Relaxed structures from a DFT study of In on N's site in free-standing monolayer h-BN

They can include metastable forms and reference structures, such as a clean host or a free molecule. Learned potentials proposed many of the starting structures, and made any amorphous part.

A slab (B81InN80), relaxed in r2SCAN+rVV10:
162
Lattice="22.4948 0 0 -11.2474 19.4811 0 0 0 16" pbc="T T F"
B 22.375 0.189 6.609
B 21.35 1.967 6.613
N -2.458 5.703 6.648
B -3.713 6.449 6.647
N -3.729 7.903 6.639
B -4.981 8.64 6.643
N -4.993 10.091 6.638
B -6.243 10.826 6.641
N -6.254 12.276 6.635
B -7.505 13.012 6.634
N -7.517 14.465 6.629
B -8.769 15.205 6.633
N -8.787 16.665 6.636
B -10.041 17.42 6.643
N -10.073 18.907 6.644
N -1.16 3.469 6.65
N 18.782 3.572 6.703
B -2.432 4.24 6.655
B 17.526 4.306 6.716
N 17.521 5.747 6.67
N 15.014 5.766 6.747
B -1.224 6.451 6.696
B 16.268 6.48 6.691
N -1.236 7.903 6.694
N 13.759 7.938 6.736
N 16.261 7.925 6.664
B -2.485 8.633 6.664
B 15.01 8.657 6.684
N -2.495 10.083 6.678
N 12.504 10.111 6.728
N 15.002 10.104 6.659
B -3.745 10.814 6.66
B -1.249 10.809 6.731
B 13.752 10.835 6.677
N -3.754 12.263 6.674
N 11.25 12.284 6.727
N 13.745 12.284 6.652
B -5.004 12.995 6.657
B -2.505 12.984 6.723
B 12.496 13.013 6.674
N -5.012 14.443 6.673
N 12.488 14.464 6.651
B -6.263 15.177 6.657
B -3.76 15.159 6.728
B 11.242 15.189 6.696
N -6.271 16.623 6.688
N 11.235 16.644 6.687
B -7.522 17.36 6.689
N 20.019 1.409 6.823
B 18.769 2.142 6.81
B 16.258 2.156 6.848
N 13.76 3.606 6.847
N 16.267 3.597 6.785
B 15.014 4.322 6.793
N 0.018 5.726 6.795
N 12.511 5.774 6.834
B 13.762 6.493 6.772
N 1.254 7.916 6.843
N 11.259 7.943 6.828
B 0.006 8.636 6.766
B 12.508 8.665 6.763
N 0 10.084 6.772
N 10.006 10.111 6.82
B 1.247 10.81 6.827
B 8.755 10.832 6.847
B 11.254 10.836 6.757
N -1.255 12.257 6.752
N 1.244 12.256 6.838
N 8.753 12.277 6.826
B -0.007 12.979 6.806
B 10.001 13.006 6.77
N -2.51 14.43 6.751
N -0.01 14.425 6.829
N 9.999 14.453 6.761
B -1.26 15.15 6.805
B 8.746 15.165 6.828
N -3.764 16.604 6.769
N -1.261 16.595 6.837
B -5.015 17.332 6.762
B -2.511 17.32 6.826
B 9.99 17.347 6.797
N -7.529 18.799 6.79
N -5.015 18.773 6.841
N 9.98 18.796 6.816
B 4.98 0.018 6.879
B 7.488 0.007 6.887
B 9.991 0.002 6.897
B 12.491 -0.001 6.902
B 2.465 0.057 6.868
N 7.496 1.449 6.946
N 9.998 1.446 6.921
N 12.5 1.443 6.899
N 15.002 1.439 6.882
N 17.508 1.432 6.872
B 8.749 2.169 6.948
B 11.25 2.166 6.91
B 13.753 2.163 6.877
N 11.257 3.61 6.906
B 0.033 4.271 6.872
B 10.007 4.333 6.933
B 12.509 4.33 6.863
N 10.01 5.778 6.92
B 1.256 6.469 6.881
B 8.759 6.5 6.946
B 11.26 6.498 6.861
N 3.753 7.931 6.944
N 8.759 7.944 6.915
B 2.5 8.645 6.887
B 5.003 8.656 6.943
B 7.507 8.664 6.926
B 10.008 8.666 6.855
N 2.498 10.091 6.87
N 5.001 10.1 6.916
N 7.505 10.107 6.894
B 3.747 10.816 6.894
B 6.252 10.824 6.9
N 3.745 12.259 6.891
N 6.25 12.268 6.888
B 2.493 12.979 6.873
B 4.995 12.983 6.896
B 7.5 12.993 6.86
N 2.491 14.424 6.887
N 4.992 14.425 6.904
N 7.498 14.436 6.865
B 1.24 15.146 6.87
B 3.741 15.145 6.906
B 6.242 15.147 6.899
N 1.24 16.591 6.887
N 3.739 16.589 6.918
N 6.238 16.588 6.918
N 8.744 16.609 6.857
B -0.01 17.315 6.874
B 2.49 17.312 6.907
B 4.988 17.31 6.925
B 7.484 17.307 6.903
N 7.474 18.745 6.914
N -2.509 18.764 6.871
N -0.007 18.759 6.893
N 2.492 18.756 6.909
N 4.988 18.753 6.925
B 3.742 19.477 6.909
B 6.235 19.473 6.911
B 8.71 19.459 6.863
N 4.992 1.455 6.99
B 6.247 2.171 6.996
N 6.256 3.613 7.046
N 8.755 3.612 6.969
B 7.506 4.334 7.007
N 2.506 5.76 6.99
N 5.008 5.775 7.044
N 7.509 5.778 6.998
B 3.755 6.488 6.995
B 6.257 6.498 7.004
N 6.257 7.94 6.964
B 3.745 2.172 7.112
B 2.505 4.321 7.113
B 5.006 4.333 7.087
N 2.489 1.454 7.194
N 1.255 3.593 7.195
N 3.758 3.612 7.161
B 1.273 2.177 7.541
In -0.201 1.33 9.391

A slab (B81InN80, charge +1, net moment 1 μB), relaxed in r2SCAN+rVV10:
162
Lattice="22.4948 0 0 -11.2474 19.4811 0 0 0 16" pbc="T T F"
B 7.497 0.006 6.733
B 9.995 0.002 6.701
B 12.492 0 6.688
B 22.419 0.071 6.71
N 7.501 1.449 6.747
N 9.999 1.446 6.707
N 12.498 1.443 6.69
N 14.998 1.441 6.692
N 17.498 1.435 6.708
N 20.004 1.417 6.73
B 21.269 2.064 6.712
B 8.755 2.17 6.727
B 11.25 2.167 6.697
B 13.746 2.165 6.689
B 16.243 2.161 6.697
B 18.74 2.154 6.717
N 8.756 3.612 6.729
N 11.254 3.61 6.697
N 13.754 3.607 6.686
N 16.257 3.601 6.693
N 18.766 3.585 6.712
B -2.473 4.282 6.728
B 10.007 4.334 6.709
B 12.503 4.332 6.688
B 15.002 4.328 6.685
B 17.504 4.32 6.697
N -2.475 5.726 6.722
N 7.509 5.778 6.745
N 10.007 5.777 6.705
N 12.506 5.774 6.683
N 15.007 5.769 6.679
N 17.51 5.757 6.69
B -3.734 6.47 6.697
B -1.239 6.474 6.734
B 8.759 6.5 6.717
B 11.256 6.498 6.689
B 13.754 6.495 6.677
B 16.255 6.488 6.679
N -3.738 7.914 6.686
N -1.244 7.914 6.711
N 6.257 7.941 6.733
N 8.756 7.942 6.706
N 11.256 7.941 6.683
N 13.755 7.938 6.671
N 16.255 7.93 6.673
B -4.991 8.648 6.674
B -2.494 8.645 6.69
B 0.003 8.648 6.719
B 2.504 8.655 6.739
B 5.007 8.661 6.732
B 7.507 8.664 6.712
B 10.006 8.664 6.69
B 12.504 8.662 6.674
B 15.003 8.658 6.669
N -4.996 10.094 6.669
N -2.499 10.088 6.681
N -0.001 10.089 6.7
N 2.499 10.095 6.714
N 5.002 10.102 6.712
N 7.504 10.106 6.7
N 10.004 10.108 6.685
N 12.502 10.107 6.671
N 15 10.103 6.666
B -6.247 10.824 6.666
B -3.749 10.817 6.672
B -1.251 10.815 6.685
B 1.248 10.816 6.7
B 3.75 10.82 6.706
B 6.252 10.824 6.701
B 8.753 10.827 6.69
B 11.252 10.829 6.677
B 13.75 10.828 6.668
N -6.254 12.272 6.668
N -3.754 12.263 6.671
N -1.254 12.259 6.678
N 1.245 12.259 6.689
N 3.747 12.262 6.694
N 6.249 12.267 6.693
N 8.751 12.272 6.687
N 11.25 12.276 6.678
N 13.745 12.276 6.671
B -7.503 12.999 6.672
B -5.003 12.99 6.671
B -2.504 12.985 6.674
B -0.005 12.982 6.681
B 2.495 12.982 6.688
B 4.996 12.983 6.691
B 7.498 12.987 6.69
B 9.999 12.993 6.684
B 12.497 12.997 6.677
N -5.01 14.438 6.677
N -2.508 14.43 6.676
N -0.007 14.426 6.679
N 2.493 14.426 6.683
N 4.994 14.426 6.688
N 7.497 14.432 6.692
N 9.998 14.443 6.691
N -7.512 14.451 6.682
N 12.491 14.45 6.687
B 1.242 15.148 6.681
B 3.742 15.146 6.685
B 6.241 15.144 6.691
B -8.761 15.177 6.693
B -6.258 15.163 6.686
B -3.757 15.155 6.681
B -1.257 15.15 6.679
B 8.743 15.151 6.695
B 11.243 15.163 6.693
N -8.776 16.639 6.717
N -6.265 16.612 6.705
N -3.76 16.6 6.695
N -1.258 16.595 6.685
N 1.243 16.592 6.682
N 3.742 16.591 6.686
N 6.24 16.589 6.694
N 8.742 16.601 6.705
N 11.238 16.623 6.708
B -7.51 17.335 6.728
B -5.007 17.324 6.713
B -2.506 17.318 6.695
B -0.007 17.315 6.685
B 2.49 17.313 6.684
B 4.987 17.31 6.691
B 7.482 17.303 6.701
B 9.986 17.317 6.713
B -10.025 17.363 6.724
N 7.48 18.749 6.706
N -5.008 18.769 6.744
N -2.505 18.763 6.708
N -0.005 18.76 6.69
N 2.493 18.757 6.687
N 4.989 18.755 6.695
N 9.979 18.78 6.727
B 3.738 19.478 6.691
B 6.228 19.474 6.702
B 8.707 19.458 6.714
B 4.998 0.011 6.789
N 5.004 1.453 6.825
B 6.262 2.174 6.788
N -1.193 3.512 6.769
N 6.26 3.615 6.796
B 5.021 4.342 6.836
B 7.513 4.337 6.755
N 0.01 5.744 6.792
N 2.511 5.772 6.83
N 5.011 5.778 6.799
B 1.259 6.487 6.795
B 3.764 6.5 6.792
B 6.263 6.502 6.758
N 1.253 7.924 6.751
N 3.755 7.937 6.753
N -7.518 18.783 6.786
N -10.052 18.857 6.766
B 2.496 0.028 6.86
B 3.778 2.183 6.919
N 3.767 3.618 6.921
B 0.023 4.312 6.864
B 2.53 4.345 6.922
N 2.514 1.456 7.035
N 1.268 3.613 7.038
B 1.35 2.222 7.296
In -0.005 1.423 9.334

A slab (B81InN80, charge +1, net moment 1 μB), relaxed in r2SCAN+rVV10:
162
Lattice="22.4948 0 0 -11.2474 19.4811 0 0 0 16" pbc="T T F"
B 9.99 0 6.647
B 12.499 0 6.648
N 9.987 1.443 6.645
N 12.502 1.443 6.643
B 11.245 2.161 6.645
N -0.003 18.763 6.646
B 4.973 -0.001 6.731
B 7.481 0.001 6.673
B 15.008 0 6.678
B 17.516 -0.001 6.739
N 4.944 1.443 6.722
N 7.47 1.443 6.673
N 15.019 1.443 6.668
N 17.545 1.443 6.719
B -1.153 2.192 6.727
B 1.147 2.192 6.729
B 3.692 2.163 6.74
B 6.217 2.161 6.697
B 8.732 2.161 6.661
B 13.757 2.161 6.654
B 16.272 2.161 6.688
B 18.798 2.163 6.734
N 3.717 3.599 6.74
N 6.225 3.601 6.706
N 8.735 3.602 6.674
N 11.244 3.602 6.656
N 13.754 3.602 6.66
N 16.264 3.601 6.686
N 18.772 3.6 6.725
B -2.496 4.338 6.745
B 4.984 4.325 6.729
B 7.486 4.323 6.698
B 9.991 4.322 6.673
B 12.497 4.322 6.664
B 15.003 4.323 6.677
B 17.505 4.325 6.707
N -2.494 5.772 6.748
N 4.985 5.764 6.746
N 7.487 5.763 6.719
N 9.992 5.763 6.695
N 12.497 5.763 6.683
N 15.001 5.763 6.69
N 17.504 5.764 6.715
B -3.751 6.497 6.733
B 6.242 6.488 6.742
B 8.742 6.485 6.718
B 11.244 6.484 6.7
B 13.746 6.485 6.696
B 16.247 6.488 6.708
N -3.75 7.935 6.738
N 8.742 7.926 6.743
N 11.244 7.926 6.727
N 13.746 7.926 6.717
N 16.247 7.929 6.721
B 9.994 8.646 6.748
B 12.495 8.646 6.733
B 14.994 8.65 6.726
B -2.506 8.667 6.747
B 17.492 8.657 6.731
N -5.002 10.099 6.736
N -2.504 10.106 6.744
N 14.995 10.093 6.742
B -3.755 10.826 6.737
B -1.254 10.831 6.745
B 16.242 10.818 6.742
N -6.253 12.261 6.75
N -3.755 12.268 6.732
N -1.254 12.272 6.733
N 1.248 12.272 6.747
B -5.005 12.987 6.738
B -2.505 12.992 6.724
B -0.003 12.994 6.729
B 2.499 12.992 6.749
N -5.008 14.432 6.735
N -2.506 14.436 6.708
N -0.003 14.437 6.707
N 2.5 14.436 6.73
B -3.757 15.155 6.712
B -1.255 15.157 6.694
B 1.249 15.157 6.704
B 3.751 15.155 6.739
N -3.762 16.6 6.697
N -1.256 16.601 6.671
N 1.251 16.601 6.68
N 3.757 16.6 6.718
B -5.012 17.318 6.717
B -2.509 17.32 6.672
B -0.003 17.32 6.663
B 2.503 17.32 6.685
B 5.007 17.318 6.737
N -5.025 18.764 6.7
N -2.514 18.764 6.658
N 2.508 18.763 6.665
N 5.019 18.764 6.712
N 2.385 1.44 6.779
N 20.104 1.44 6.779
N -1.226 3.611 6.759
N 1.219 3.611 6.764
B 2.49 4.337 6.758
B -0.003 4.375 6.755
N -0.003 5.792 6.762
N 2.488 5.772 6.768
B -1.257 6.513 6.756
B 1.251 6.513 6.768
B 3.745 6.496 6.763
N -1.254 7.945 6.757
N 1.247 7.945 6.772
N 3.743 7.935 6.773
N 6.242 7.929 6.761
B 7.494 8.65 6.762
B -0.003 8.671 6.763
B 2.499 8.667 6.774
B 4.996 8.657 6.772
N -0.003 10.108 6.758
N 2.497 10.106 6.772
N 4.995 10.098 6.781
N 7.494 10.092 6.781
N 9.994 10.089 6.775
N 12.495 10.089 6.76
B 1.248 10.831 6.76
B 3.749 10.826 6.775
B 6.247 10.817 6.786
B 8.745 10.81 6.79
B 11.244 10.808 6.783
B 13.744 10.811 6.761
N 3.748 12.268 6.769
N 6.247 12.261 6.793
N 8.745 12.255 6.813
N 11.244 12.252 6.815
N 13.744 12.255 6.784
B 4.999 12.987 6.778
B 7.497 12.977 6.809
B 9.995 12.969 6.832
B 12.494 12.969 6.817
B 14.992 12.977 6.773
N -7.505 14.424 6.787
N 5.002 14.432 6.77
N 7.499 14.424 6.82
B -6.257 15.148 6.76
B 6.251 15.148 6.793
B 13.742 15.134 6.833
N -6.264 16.597 6.761
N 6.258 16.597 6.788
B -7.511 17.31 6.81
B 7.506 17.31 6.831
N -7.531 18.763 6.799
N 7.526 18.763 6.812
N 9.995 14.416 6.868
N 12.494 14.416 6.855
B 8.747 15.134 6.856
B 11.245 15.125 6.897
N -8.757 16.584 6.861
N 8.751 16.584 6.881
B -8.777 19.468 6.877
B 8.772 19.469 6.884
N 11.245 16.574 6.972
B 9.997 17.283 6.967
B 12.493 17.282 6.958
N -10.004 18.741 7.064
N 10 18.742 7.07
B 11.246 19.369 7.32
In 0.004 1.476 9.357

A slab (B81InN80, charge +1, net moment 1 μB), relaxed in HSE06:
162
Lattice="22.4557 0 0 -11.2278 19.4472 0 0 0 16" pbc="T T F"
B 9.976 0.001 6.621
B 12.469 -0.001 6.587
N 9.98 1.442 6.624
N 12.475 1.44 6.588
N 14.971 1.438 6.58
N 17.469 1.432 6.603
B 18.71 2.149 6.627
B 11.229 2.163 6.605
B 13.722 2.16 6.583
B 16.215 2.156 6.59
N 11.233 3.603 6.606
N 13.729 3.6 6.587
N 16.228 3.594 6.596
N 18.733 3.578 6.629
B 9.988 4.326 6.626
B 12.48 4.323 6.596
B 14.975 4.319 6.592
B 17.474 4.311 6.611
N 17.479 5.746 6.617
N 9.987 5.766 6.622
N 12.483 5.763 6.598
N 14.979 5.758 6.598
B -3.727 6.457 6.635
B 8.742 6.488 6.638
B 11.235 6.486 6.607
B 13.729 6.483 6.598
B 16.226 6.476 6.608
N -3.733 7.899 6.635
N 8.739 7.928 6.625
N 11.234 7.927 6.606
N 13.729 7.923 6.603
N 16.225 7.915 6.615
B -4.983 8.632 6.625
B -2.492 8.629 6.642
B 7.492 8.648 6.63
B 9.987 8.648 6.61
B 12.481 8.647 6.604
B 14.976 8.642 6.61
N -4.989 10.076 6.628
N -2.496 10.07 6.637
N -0.002 10.071 6.645
N 2.493 10.076 6.645
N 4.992 10.083 6.629
N 7.489 10.087 6.613
N 9.985 10.09 6.604
N 12.479 10.089 6.607
N 14.972 10.085 6.617
B -6.237 10.804 6.624
B -3.744 10.798 6.632
B -1.251 10.795 6.635
B 1.244 10.797 6.636
B 3.741 10.8 6.626
B 6.24 10.804 6.612
B 8.736 10.808 6.604
B 11.231 10.81 6.605
B 13.725 10.809 6.614
N -6.244 12.25 6.63
N -3.749 12.241 6.632
N -1.254 12.237 6.627
N 1.242 12.237 6.618
N 3.739 12.24 6.605
N 6.237 12.245 6.597
N 8.735 12.251 6.598
N 11.229 12.255 6.607
N 13.72 12.255 6.621
B -7.491 12.976 6.629
B -4.996 12.967 6.633
B -2.501 12.961 6.628
B -0.007 12.959 6.617
B 2.489 12.959 6.604
B 4.986 12.96 6.594
B 7.484 12.964 6.593
B 9.981 12.97 6.602
B 12.474 12.975 6.617
N -7.501 14.426 6.64
N -5.003 14.412 6.639
N -2.505 14.404 6.627
N -0.008 14.401 6.608
N 2.488 14.4 6.59
N 4.984 14.401 6.583
N 7.483 14.408 6.59
N 9.979 14.418 6.607
N 12.468 14.425 6.627
B -6.249 15.136 6.645
B -3.752 15.127 6.636
B -1.256 15.123 6.616
B 1.239 15.121 6.595
B 3.734 15.119 6.581
B 6.229 15.118 6.583
B 8.728 15.126 6.601
B 11.223 15.138 6.622
B -8.748 15.152 6.642
N -3.755 16.571 6.645
N -1.257 16.565 6.615
N 1.239 16.563 6.588
N 3.734 16.562 6.574
N 6.229 16.56 6.582
N 8.727 16.574 6.612
N 11.218 16.595 6.638
B -2.503 17.288 6.633
B -0.008 17.285 6.6
B 2.485 17.282 6.578
B 4.978 17.279 6.576
B 7.469 17.273 6.597
B 9.969 17.29 6.635
N -2.503 18.73 6.641
N -0.006 18.726 6.6
N 2.488 18.724 6.577
N 4.981 18.722 6.577
N 7.468 18.717 6.604
B 3.732 19.444 6.576
B 6.218 19.44 6.592
B 8.694 19.425 6.629
B 4.987 0.01 6.74
B 7.482 0.005 6.673
B 22.38 0.081 6.651
N 7.486 1.445 6.684
N 19.973 1.415 6.652
B 21.24 2.055 6.651
B 6.248 2.169 6.731
B 8.737 2.165 6.653
N -1.191 3.502 6.708
N 6.246 3.607 6.737
N 8.739 3.605 6.654
B -2.467 4.271 6.659
B 7.497 4.329 6.686
N -2.472 5.714 6.66
N 0.008 5.732 6.738
N 4.999 5.767 6.739
N 7.493 5.767 6.672
B -1.239 6.461 6.678
B 1.254 6.475 6.741
B 3.755 6.487 6.733
B 6.249 6.489 6.688
N -1.243 7.899 6.66
N 1.249 7.909 6.695
N 3.747 7.921 6.688
N 6.244 7.926 6.657
B 0.001 8.632 6.666
B 2.497 8.639 6.676
B 4.996 8.645 6.657
N -8.763 16.61 6.666
N -6.256 16.582 6.662
B -10.01 17.336 6.665
B -7.5 17.305 6.681
B -5 17.293 6.666
N -7.507 18.749 6.738
N -5.001 18.736 6.694
N -10.038 18.825 6.709
N 9.964 18.751 6.657
B 2.488 0.026 6.807
N 4.992 1.45 6.776
B 0.019 4.302 6.808
B 5.009 4.333 6.781
N 2.504 5.759 6.778
B 3.766 2.177 6.87
N 3.757 3.61 6.871
B 2.52 4.334 6.871
N 2.503 1.452 6.984
N 1.261 3.603 6.987
B 1.333 2.21 7.236
In 0.114 1.499 9.426

A slab (B81InN80), relaxed in HSE06:
162
Lattice="22.4557 0 0 -11.2278 19.4472 0 0 0 16" pbc="T T F"
N 17.489 5.736 6.544
N 14.986 5.754 6.548
B -3.708 6.435 6.548
B 13.736 6.48 6.549
B 16.238 6.467 6.541
N -3.725 7.886 6.542
N 13.734 7.923 6.543
N 16.231 7.91 6.535
B -4.974 8.623 6.536
B 14.982 8.641 6.537
N -4.987 10.071 6.534
N -2.495 10.062 6.55
N 12.481 10.093 6.55
N 14.974 10.086 6.534
B -6.235 10.805 6.532
B -3.742 10.793 6.54
B 13.727 10.815 6.54
N -3.751 12.239 6.538
N -6.247 12.253 6.531
N 13.719 12.262 6.539
B -7.494 12.988 6.534
B -4.999 12.97 6.535
B -2.504 12.959 6.547
N -7.508 14.438 6.537
N -5.008 14.416 6.538
N -2.51 14.403 6.549
B -6.256 15.149 6.541
B -3.758 15.13 6.548
B -8.757 15.178 6.547
B 7.473 0.006 6.625
B 9.971 0 6.586
B 22.33 0.181 6.556
N 9.978 1.442 6.594
N 12.474 1.438 6.582
N 14.97 1.434 6.608
B 21.302 1.961 6.552
B 16.223 2.149 6.615
B 18.727 2.134 6.643
B 8.733 2.164 6.628
B 11.228 2.161 6.584
B 13.724 2.157 6.585
N -1.16 3.455 6.595
N 8.74 3.605 6.637
N 11.235 3.602 6.581
N 13.732 3.598 6.57
N 16.235 3.588 6.58
N 18.746 3.564 6.577
B -2.429 4.229 6.571
B 9.988 4.325 6.604
B 12.485 4.321 6.569
B 14.985 4.313 6.565
B 17.493 4.296 6.565
N -2.456 5.689 6.565
N 9.99 5.766 6.6
N 12.487 5.763 6.56
B -1.224 6.436 6.596
B 8.743 6.488 6.627
B 11.238 6.486 6.574
N -1.238 7.885 6.577
N 8.742 7.929 6.613
N 11.238 7.928 6.568
B -2.484 8.615 6.553
B 0.003 8.619 6.606
B 7.492 8.648 6.629
B 12.485 8.649 6.552
B 9.989 8.65 6.586
N -0.003 10.064 6.588
N 2.492 10.071 6.626
N 4.991 10.081 6.635
N 7.49 10.089 6.616
N 9.987 10.093 6.581
B -1.25 10.788 6.564
B 1.242 10.789 6.601
B 3.738 10.795 6.626
B 6.238 10.804 6.624
B 8.737 10.812 6.599
B 11.233 10.816 6.565
N -1.257 12.232 6.559
N 1.238 12.232 6.59
N 3.735 12.236 6.616
N 6.235 12.244 6.623
N 8.735 12.254 6.605
N 11.229 12.261 6.566
B -0.01 12.954 6.572
B 2.485 12.954 6.603
B 4.982 12.957 6.624
B 7.482 12.968 6.623
B 9.98 12.981 6.591
B 12.472 12.989 6.552
N -0.014 14.397 6.57
N 2.482 14.396 6.602
N 4.978 14.397 6.634
N 7.479 14.408 6.642
N 9.978 14.426 6.605
N 12.464 14.438 6.553
B -1.261 15.121 6.56
B 1.234 15.117 6.586
B 3.729 15.116 6.623
B 8.725 15.135 6.641
B 11.22 15.161 6.58
N -8.776 16.635 6.56
N -6.265 16.592 6.559
N -3.761 16.573 6.563
N -1.263 16.564 6.565
N 1.233 16.559 6.587
N 3.727 16.557 6.63
N 11.212 16.613 6.589
B -7.514 17.329 6.583
B -5.01 17.3 6.582
B -2.51 17.288 6.572
B -0.014 17.282 6.576
B 2.48 17.279 6.608
B -10.028 17.389 6.572
N -5.008 18.74 6.63
N -2.507 18.73 6.589
N -0.011 18.724 6.579
N 2.482 18.721 6.605
N -10.063 18.875 6.592
B 1.237 19.444 6.587
B 3.729 19.44 6.625
B 4.971 0.018 6.695
N 7.483 1.446 6.654
N 17.468 1.426 6.655
N 19.971 1.402 6.672
B 6.239 2.169 6.725
B 7.494 4.327 6.686
N 0.017 5.712 6.681
N 7.496 5.768 6.674
B 1.254 6.457 6.715
B 3.751 6.479 6.746
B 6.247 6.487 6.699
N 1.25 7.9 6.658
N 3.747 7.918 6.686
N 6.245 7.926 6.662
B 2.495 8.629 6.658
B 4.994 8.641 6.661
B 6.225 15.117 6.651
N 6.219 16.555 6.673
N 8.721 16.576 6.675
B 4.973 17.276 6.657
B 7.464 17.273 6.689
B 9.964 17.311 6.656
N 4.971 18.717 6.659
N 7.452 18.708 6.703
N -7.519 18.766 6.667
N 9.952 18.755 6.681
B 6.215 19.435 6.677
B 8.686 19.42 6.69
B 2.462 0.061 6.774
N 4.988 1.454 6.769
N 6.248 3.608 6.752
B 0.038 4.26 6.782
B 5.003 4.328 6.82
N 2.506 5.753 6.787
N 5.002 5.767 6.764
B 3.749 2.173 6.921
N 3.762 3.611 6.941
B 2.51 4.319 6.929
N 2.502 1.461 7.071
N 1.27 3.595 7.077
B 1.311 2.194 7.474
In 0.011 1.48 9.469

A slab (B81InN80, charge -1, net moment 1 μB), relaxed in r2SCAN+rVV10:
162
Lattice="22.4948 0 0 -11.2474 19.4811 0 0 0 16" pbc="T T F"
N 14.994 1.434 6.646
N 17.493 1.422 6.634
N 4.982 14.419 6.635
N 7.489 14.433 6.645
B 3.732 15.14 6.636
B 6.232 15.143 6.62
N 3.726 16.581 6.612
N 6.22 16.577 6.588
N 8.728 16.603 6.634
B 2.481 17.307 6.637
B 4.976 17.303 6.591
B 7.47 17.302 6.594
N 4.969 18.744 6.588
N 7.447 18.73 6.574
N 2.481 18.751 6.636
B 8.689 19.447 6.624
B 3.733 19.472 6.621
B 6.222 19.464 6.595
B 9.989 0.001 6.74
N 10 1.445 6.745
N 12.497 1.44 6.685
N 19.99 1.387 6.672
B 16.257 2.148 6.663
B 18.77 2.122 6.689
B 11.252 2.165 6.721
B 13.752 2.159 6.679
N 11.261 3.61 6.733
N 13.761 3.604 6.707
N 16.268 3.592 6.712
B 12.514 4.329 6.729
B 15.022 4.317 6.726
N 12.516 5.775 6.747
N 5.002 10.102 6.744
N 7.507 10.111 6.732
N 10.009 10.116 6.746
B 3.746 10.814 6.738
B 6.252 10.826 6.719
B 8.756 10.838 6.728
N 1.239 12.253 6.74
N 3.74 12.257 6.698
N 6.246 12.267 6.684
N 8.752 12.28 6.706
B 2.488 12.976 6.702
B 4.99 12.98 6.671
B 7.496 12.995 6.678
B 10 13.015 6.725
N -0.016 14.421 6.728
N 2.482 14.418 6.67
N 9.995 14.457 6.711
B 1.233 15.143 6.689
B 8.739 15.169 6.663
N -1.266 16.592 6.741
N 1.231 16.586 6.671
B -0.016 17.312 6.704
B 9.974 17.359 6.689
N -0.012 18.756 6.701
N 9.947 18.783 6.672
B 1.239 19.477 6.673
B 7.487 0.009 6.821
B 22.328 0.244 6.791
N 7.505 1.452 6.828
B 21.373 1.898 6.791
B 8.753 2.17 6.788
N 8.764 3.615 6.792
N 18.785 3.564 6.759
B -2.411 4.212 6.841
B 7.515 4.339 6.839
B 10.013 4.335 6.763
B 17.539 4.294 6.756
N 17.526 5.742 6.797
N 7.518 5.784 6.821
N 10.016 5.78 6.765
N 15.019 5.764 6.759
B -3.703 6.435 6.833
B 6.265 6.503 6.839
B 8.765 6.503 6.783
B 11.266 6.5 6.757
B 13.77 6.492 6.761
B 16.277 6.474 6.789
N -3.726 7.897 6.837
N 3.76 7.938 6.83
N 6.263 7.947 6.792
N 8.764 7.948 6.765
N 11.264 7.946 6.76
N 13.764 7.939 6.779
N 16.265 7.923 6.809
B -4.975 8.635 6.827
B -2.483 8.625 6.839
B 0.006 8.631 6.841
B 2.502 8.644 6.823
B 5.007 8.66 6.788
B 7.511 8.668 6.762
B 10.013 8.671 6.756
B 12.514 8.668 6.772
B 15.016 8.657 6.8
N -4.992 10.089 6.831
N -2.497 10.08 6.827
N -0.002 10.082 6.807
N 2.498 10.09 6.774
N 12.508 10.115 6.778
N 15.005 10.106 6.812
B -6.242 10.827 6.826
B -3.745 10.811 6.828
B -1.251 10.805 6.807
B 1.245 10.807 6.774
B 11.257 10.844 6.761
B 13.755 10.84 6.8
N -6.256 12.278 6.831
N -3.757 12.262 6.821
N -1.259 12.254 6.786
N 11.251 12.289 6.758
N 13.745 12.289 6.809
B -7.507 13.02 6.827
B -5.007 12.997 6.828
B -2.508 12.982 6.799
B -0.011 12.976 6.751
B 12.496 13.024 6.788
N -5.016 14.444 6.827
N -2.514 14.428 6.787
N -7.521 14.47 6.837
N 12.486 14.472 6.797
B -1.265 15.148 6.752
B -8.775 15.221 6.832
B -6.269 15.183 6.839
B -3.765 15.159 6.807
B 11.239 15.207 6.756
N -6.275 16.626 6.849
N -3.767 16.603 6.806
N 11.229 16.651 6.758
B -5.02 17.335 6.839
B -2.515 17.32 6.775
B -10.055 17.452 6.84
N -2.51 18.763 6.775
B 4.979 0.025 6.927
B 6.257 2.177 6.897
N -1.15 3.448 6.901
N 6.272 3.621 6.906
N -2.452 5.692 6.86
N 0.025 5.721 6.945
N 5.022 5.786 6.907
B -1.22 6.438 6.881
B 1.262 6.464 6.93
B 3.764 6.495 6.899
N -1.236 7.898 6.851
N 1.257 7.917 6.862
N -8.794 16.676 6.859
B -7.532 17.37 6.879
N -7.53 18.807 6.942
N -5.013 18.776 6.859
N -10.086 18.926 6.9
N 5.012 1.464 6.957
B 5.022 4.343 6.981
N 2.524 5.773 6.96
B 2.458 0.078 7.066
B 3.769 2.188 7.121
N 3.791 3.632 7.123
B 0.046 4.254 7.068
B 2.529 4.334 7.123
N 2.538 1.487 7.317
N 1.308 3.619 7.319
B 1.379 2.239 7.807
In -0.154 1.355 9.426
